Relaxed crystal structures

Sr8AuSn7O24 (P-1), relaxed in r2SCANh:
{"group": "P-1", "cell": {"a": 8.153, "b": 8.043, "c": 8.028, "alpha": 89.79, "beta": 90.03, "gamma": 90.09}, "sites": [["Au", "1a", 0, 0, 0], ["Sn", "1b", 0, 0, 0.5], ["Sn", "1c", 0, 0.5, 0], ["Sn", "1d", 0.5, 0, 0], ["Sn", "1e", 0.5, 0.5, 0], ["Sn", "1f", 0.5, 0, 0.5], ["Sn", "1g", 0, 0.5, 0.5], ["Sn", "1h", 0.5, 0.5, 0.5], ["Sr", "2i", 0.7623, 0.7703, 0.2461], ["Sr", "2i", 0.2612, 0.2642, 0.2519], ["Sr", "2i", 0.2676, 0.7605, 0.2465], ["Sr", "2i", 0.7665, 0.2624, 0.251], ["O", "2i", 0.2625, 0.9591, 0.9557], ["O", "2i", 0.0362, 0.2461, 0.0402], ["O", "2i", 0.0295, 0.9537, 0.2466], ["O", "2i", 0.5231, 0.4572, 0.2503], ["O", "2i", 0.4554, 0.0261, 0.252], ["O", "2i", 0.9627, 0.5278, 0.249], ["O", "2i", 0.2478, 0.5316, 0.0315], ["O", "2i", 0.5354, 0.7475, 0.0361], ["O", "2i", 0.249, 0.5306, 0.4674], ["O", "2i", 0.7519, 0.0297, 0.4652], ["O", "2i", 0.0304, 0.2489, 0.465], ["O", "2i", 0.5311, 0.7498, 0.4625]]}

Sr8HgSn7O24 (P-1), relaxed in r2SCANh:
{"group": "P-1", "cell": {"a": 8.108, "b": 8.106, "c": 8.092, "alpha": 89.82, "beta": 89.83, "gamma": 89.87}, "sites": [["Hg", "1a", 0, 0, 0], ["Sn", "1b", 0, 0, 0.5], ["Sn", "1c", 0, 0.5, 0], ["Sn", "1d", 0.5, 0, 0], ["Sn", "1e", 0.5, 0.5, 0], ["Sn", "1f", 0.5, 0, 0.5], ["Sn", "1g", 0, 0.5, 0.5], ["Sn", "1h", 0.5, 0.5, 0.5], ["Sr", "2i", 0.7611, 0.7692, 0.2484], ["Sr", "2i", 0.2644, 0.266, 0.2535], ["Sr", "2i", 0.2693, 0.7565, 0.2495], ["Sr", "2i", 0.7683, 0.2654, 0.2523], ["O", "2i", 0.2585, 0.9589, 0.953], ["O", "2i", 0.0407, 0.2575, 0.0471], ["O", "2i", 0.031, 0.9438, 0.258], ["O", "2i", 0.5235, 0.4635, 0.2502], ["O", "2i", 0.4549, 0.0215, 0.2501], ["O", "2i", 0.9635, 0.5327, 0.2505], ["O", "2i", 0.2501, 0.5368, 0.0301], ["O", "2i", 0.5368, 0.7493, 0.0313], ["O", "2i", 0.2499, 0.5306, 0.4683], ["O", "2i", 0.7493, 0.0291, 0.4612], ["O", "2i", 0.0292, 0.25, 0.4588], ["O", "2i", 0.5309, 0.7497, 0.4677]]}

Sr8HgSn7O24 (P-1), no spin, relaxed in r2SCANh:
{"group": "P-1", "cell": {"a": 8.237, "b": 8.043, "c": 8.037, "alpha": 89.79, "beta": 90.26, "gamma": 90.31}, "sites": [["Hg", "1a", 0, 0, 0], ["Sn", "1b", 0, 0, 0.5], ["Sn", "1c", 0, 0.5, 0], ["Sn", "1d", 0.5, 0, 0], ["Sn", "1e", 0.5, 0.5, 0], ["Sn", "1f", 0.5, 0, 0.5], ["Sn", "1g", 0, 0.5, 0.5], ["Sn", "1h", 0.5, 0.5, 0.5], ["Sr", "2i", 0.7589, 0.77, 0.2469], ["Sr", "2i", 0.2635, 0.2639, 0.2539], ["Sr", "2i", 0.2713, 0.7596, 0.2459], ["Sr", "2i", 0.7622, 0.2626, 0.2515], ["O", "2i", 0.272, 0.9577, 0.9523], ["O", "2i", 0.0372, 0.2462, 0.0448], ["O", "2i", 0.0305, 0.9469, 0.2493], ["O", "2i", 0.5209, 0.4567, 0.2508], ["O", "2i", 0.4506, 0.025, 0.2553], ["O", "2i", 0.963, 0.5296, 0.2484], ["O", "2i", 0.246, 0.5317, 0.0301], ["O", "2i", 0.5374, 0.7442, 0.037], ["O", "2i", 0.2487, 0.5284, 0.469], ["O", "2i", 0.7531, 0.0268, 0.4631], ["O", "2i", 0.0289, 0.249, 0.4617], ["O", "2i", 0.5288, 0.7492, 0.4619]]}

Sr8CuSn7O24 (P-1), relaxed in r2SCANh:
{"group": "P-1", "cell": {"a": 8.067, "b": 8.001, "c": 7.999, "alpha": 90.03, "beta": 90.1, "gamma": 90.26}, "sites": [["Cu", "1a", 0, 0, 0], ["Sn", "1b", 0, 0, 0.5], ["Sn", "1c", 0, 0.5, 0], ["Sn", "1d", 0.5, 0, 0], ["Sn", "1e", 0.5, 0.5, 0], ["Sn", "1f", 0.5, 0, 0.5], ["Sn", "1g", 0, 0.5, 0.5], ["Sn", "1h", 0.5, 0.5, 0.5], ["Sr", "2i", 0.7641, 0.7689, 0.2413], ["Sr", "2i", 0.2542, 0.2565, 0.2474], ["Sr", "2i", 0.2579, 0.7651, 0.2436], ["Sr", "2i", 0.7653, 0.25, 0.2447], ["O", "2i", 0.2501, 0.9756, 0.9719], ["O", "2i", 0.0234, 0.238, 0.0246], ["O", "2i", 0.0228, 0.9742, 0.2398], ["O", "2i", 0.5281, 0.4527, 0.2492], ["O", "2i", 0.4711, 0.035, 0.2507], ["O", "2i", 0.9585, 0.5164, 0.2481], ["O", "2i", 0.2473, 0.5185, 0.0377], ["O", "2i", 0.5211, 0.749, 0.0413], ["O", "2i", 0.2485, 0.5333, 0.4616], ["O", "2i", 0.7522, 0.0352, 0.4767], ["O", "2i", 0.0354, 0.2487, 0.4779], ["O", "2i", 0.5347, 0.7506, 0.4587]]}

Sr8Sn7TeO24 (P-1), relaxed in r2SCANh:
{"group": "P-1", "cell": {"a": 8.107, "b": 8.118, "c": 8.118, "alpha": 90.15, "beta": 90.02, "gamma": 90.01}, "sites": [["Sr", "2i", 0.2471, 0.7351, 0.765], ["Sr", "2i", 0.2468, 0.7423, 0.2644], ["Sr", "2i", 0.2481, 0.231, 0.2568], ["Sr", "2i", 0.2479, 0.2366, 0.7678], ["Sn", "1a", 0, 0, 0], ["Sn", "1b", 0, 0, 0.5], ["Sn", "1c", 0, 0.5, 0], ["Sn", "1d", 0.5, 0, 0], ["Sn", "1e", 0.5, 0.5, 0], ["Sn", "1f", 0.5, 0, 0.5], ["Sn", "1g", 0, 0.5, 0.5], ["Te", "1h", 0.5, 0.5, 0.5], ["O", "2i", 0.032, 0.2496, 0.03], ["O", "2i", 0.0318, 0.9705, 0.2492], ["O", "2i", 0.0403, 0.4707, 0.7508], ["O", "2i", 0.0402, 0.7512, 0.5284], ["O", "2i", 0.2445, 0.4706, 0.4541], ["O", "2i", 0.2491, 0.0454, 0.5222], ["O", "2i", 0.249, 0.5375, 0.0315], ["O", "2i", 0.2494, 0.9756, 0.964], ["O", "2i", 0.4602, 0.7556, 0.5359], ["O", "2i", 0.4605, 0.465, 0.7552], ["O", "2i", 0.4682, 0.9632, 0.2488], ["O", "2i", 0.4686, 0.2492, 0.0368]]}

Sr8Sn7AsO24 (P1), relaxed in r2SCANh:
{"group": "P1", "cell": {"a": 16.105, "b": 11.39, "c": 11.382, "alpha": 59.98, "beta": 44.95, "gamma": 45}, "sites": [["As", "1a", 0.0057, 0.0132, 0.9884], ["As", "1a", 0.4997, -0.0007, 0.001], ["Sn", "1a", 0.7482, -0.0008, 0.5061], ["Sn", "1a", 0.2523, 0.0017, 0.4962], ["Sn", "1a", 0.749, 0.5052, -0.001], ["Sn", "1a", 0.2533, 0.4938, -0.0011], ["Sn", "1a", 0.2532, 0.0002, -0.0019], ["Sn", "1a", 0.7449, 0.0026, 0.0017], ["Sn", "1a", 0.0003, 0.4995, 0.001], ["Sn", "1a", 0.4999, 0.5004, -0.0003], ["Sn", "1a", -0.0001, 0.0001, 0.5005], ["Sn", "1a", 0.5019, -0.0015, 0.4991], ["Sn", "1a", 0, 0.5003, 0.4993], ["Sn", "1a", 0.4998, 0.5005, 0.5009], ["Sn", "1a", 0.2513, 0.5008, 0.498], ["Sn", "1a", 0.7508, 0.5009, 0.4997], ["Sr", "1a", 0.88, 0.7792, 0.2344], ["Sr", "1a", 0.3741, 0.7629, 0.2491], ["Sr", "1a", 0.1267, 0.2412, 0.749], ["Sr", "1a", 0.628, 0.2334, 0.75], ["Sr", "1a", 0.8729, 0.2587, 0.2509], ["Sr", "1a", 0.3726, 0.2664, 0.2488], ["Sr", "1a", 0.1238, 0.7409, 0.756], ["Sr", "1a", 0.6289, 0.736, 0.7485], ["Sr", "1a", 0.6275, 0.7597, 0.2503], ["Sr", "1a", 0.1236, 0.7641, 0.2449], ["Sr", "1a", 0.375, 0.2408, 0.7478], ["Sr", "1a", 0.8723, 0.2351, 0.7567], ["Sr", "1a", 0.128, 0.2568, 0.2498], ["Sr", "1a", 0.6371, 0.2523, 0.2464], ["Sr", "1a", 0.366, 0.7424, 0.7548], ["Sr", "1a", 0.8727, 0.7434, 0.7513], ["O", "1a", 0.153, 0.9799, 0.9656], ["O", "1a", 0.8364, 0.0359, 0.0284], ["O", "1a", 0.8788, 0.2522, 0.0225], ["O", "1a", 0.1361, 0.738, 0.9658], ["O", "1a", 0.8976, 0.9748, 0.2615], ["O", "1a", 0.0981, 0.0384, 0.7485], ["O", "1a", 0.6416, 0.9734, 0.9718], ["O", "1a", 0.3581, 0.0238, 0.0303], ["O", "1a", 0.3843, 0.2275, 0.0303], ["O", "1a", 0.615, 0.7702, 0.9722], ["O", "1a", 0.4131, 0.9664, 0.2305], ["O", "1a", 0.5864, 0.0304, 0.772], ["O", "1a", 0.9091, 0.4547, 0.25], ["O", "1a", 0.4137, 0.458, 0.2484], ["O", "1a", 0.0931, 0.5378, 0.7496], ["O", "1a", 0.5887, 0.5449, 0.7503], ["O", "1a", 0.0963, 0.0312, 0.2481], ["O", "1a", 0.5889, 0.027, 0.2508], ["O", "1a", 0.9037, 0.9681, 0.7514], ["O", "1a", 0.4094, 0.9713, 0.7499], ["O", "1a", 0.0957, 0.518, 0.2494], ["O", "1a", 0.5957, 0.5232, 0.2486], ["O", "1a", 0.9043, 0.4837, 0.7503], ["O", "1a", 0.4107, 0.4683, 0.7499], ["O", "1a", 0.8427, 0.5313, 0.0335], ["O", "1a", 0.3447, 0.5205, 0.0394], ["O", "1a", 0.1592, 0.4645, 0.9668], ["O", "1a", 0.6558, 0.4789, 0.9623], ["O", "1a", 0.8693, 0.7506, 0.0345], ["O", "1a", 0.3685, 0.7516, 0.0375], ["O", "1a", 0.1332, 0.2485, 0.9626], ["O", "1a", 0.6251, 0.252, 0.9618], ["O", "1a", 0.6258, 0.5329, 0.4662], ["O", "1a", 0.1281, 0.532, 0.4621], ["O", "1a", 0.3714, 0.4726, 0.536], ["O", "1a", 0.8748, 0.4635, 0.5387], ["O", "1a", 0.1257, 0.0307, 0.4703], ["O", "1a", 0.6207, 0.0356, 0.4746], ["O", "1a", 0.8703, 0.9714, 0.5394], ["O", "1a", 0.3799, 0.9628, 0.528], ["O", "1a", 0.6517, 0.2502, 0.4781], ["O", "1a", 0.1603, 0.2494, 0.4659], ["O", "1a", 0.3447, 0.7524, 0.5272], ["O", "1a", 0.8422, 0.7499, 0.5344], ["O", "1a", 0.6652, 0.7497, 0.4598], ["O", "1a", 0.1585, 0.751, 0.462], ["O", "1a", 0.3427, 0.2496, 0.5336], ["O", "1a", 0.8416, 0.25, 0.5368]]}

Sr8InSn7O24 (P-1), relaxed in r2SCANh:
{"group": "P-1", "cell": {"a": 8.088, "b": 8.1, "c": 8.104, "alpha": 90.01, "beta": 90.06, "gamma": 90.02}, "sites": [["Sr", "2i", 0.2487, 0.2316, 0.2386], ["Sr", "2i", 0.249, 0.7395, 0.233], ["Sr", "2i", 0.2496, 0.2398, 0.7351], ["Sr", "2i", 0.2496, 0.7347, 0.7402], ["In", "1a", 0, 0, 0], ["Sn", "1b", 0, 0, 0.5], ["Sn", "1c", 0, 0.5, 0], ["Sn", "1d", 0.5, 0, 0], ["Sn", "1e", 0.5, 0.5, 0], ["Sn", "1f", 0.5, 0, 0.5], ["Sn", "1g", 0, 0.5, 0.5], ["Sn", "1h", 0.5, 0.5, 0.5], ["O", "2i", 0.0334, 0.4666, 0.749], ["O", "2i", 0.0345, 0.2515, 0.4666], ["O", "2i", 0.0376, 0.7429, 0.9669], ["O", "2i", 0.038, 0.9665, 0.2576], ["O", "2i", 0.2503, 0.5403, 0.4743], ["O", "2i", 0.2512, 0.4708, 0.0385], ["O", "2i", 0.2511, 0.9747, 0.5419], ["O", "2i", 0.2574, 0.0435, 0.9722], ["O", "2i", 0.4623, 0.7489, 0.9702], ["O", "2i", 0.4634, 0.97, 0.2516], ["O", "2i", 0.465, 0.2505, 0.4689], ["O", "2i", 0.4655, 0.4692, 0.7499]]}

Sr8CrSn7O24 (P-1), relaxed in r2SCANh:
{"group": "P-1", "cell": {"a": 8.042, "b": 8.008, "c": 7.996, "alpha": 90.1, "beta": 90.13, "gamma": 90.14}, "sites": [["Cr", "1a", 0, 0, 0], ["Sn", "1b", 0, 0, 0.5], ["Sn", "1c", 0, 0.5, 0], ["Sn", "1d", 0.5, 0, 0], ["Sn", "1e", 0.5, 0.5, 0], ["Sn", "1f", 0.5, 0, 0.5], ["Sn", "1g", 0, 0.5, 0.5], ["Sn", "1h", 0.5, 0.5, 0.5], ["Sr", "2i", 0.7614, 0.7657, 0.2431], ["Sr", "2i", 0.2542, 0.258, 0.2465], ["Sr", "2i", 0.2568, 0.7647, 0.2444], ["Sr", "2i", 0.7638, 0.2485, 0.2439], ["O", "2i", 0.245, 0.9826, 0.9774], ["O", "2i", 0.0165, 0.2384, 0.0191], ["O", "2i", 0.0183, 0.9799, 0.2383], ["O", "2i", 0.53, 0.4537, 0.2494], ["O", "2i", 0.4739, 0.0365, 0.2501], ["O", "2i", 0.9574, 0.5162, 0.2486], ["O", "2i", 0.2483, 0.5162, 0.0392], ["O", "2i", 0.5175, 0.7499, 0.0416], ["O", "2i", 0.2488, 0.533, 0.46], ["O", "2i", 0.7516, 0.0357, 0.4779], ["O", "2i", 0.0355, 0.2485, 0.4777], ["O", "2i", 0.5344, 0.7505, 0.4592]]}
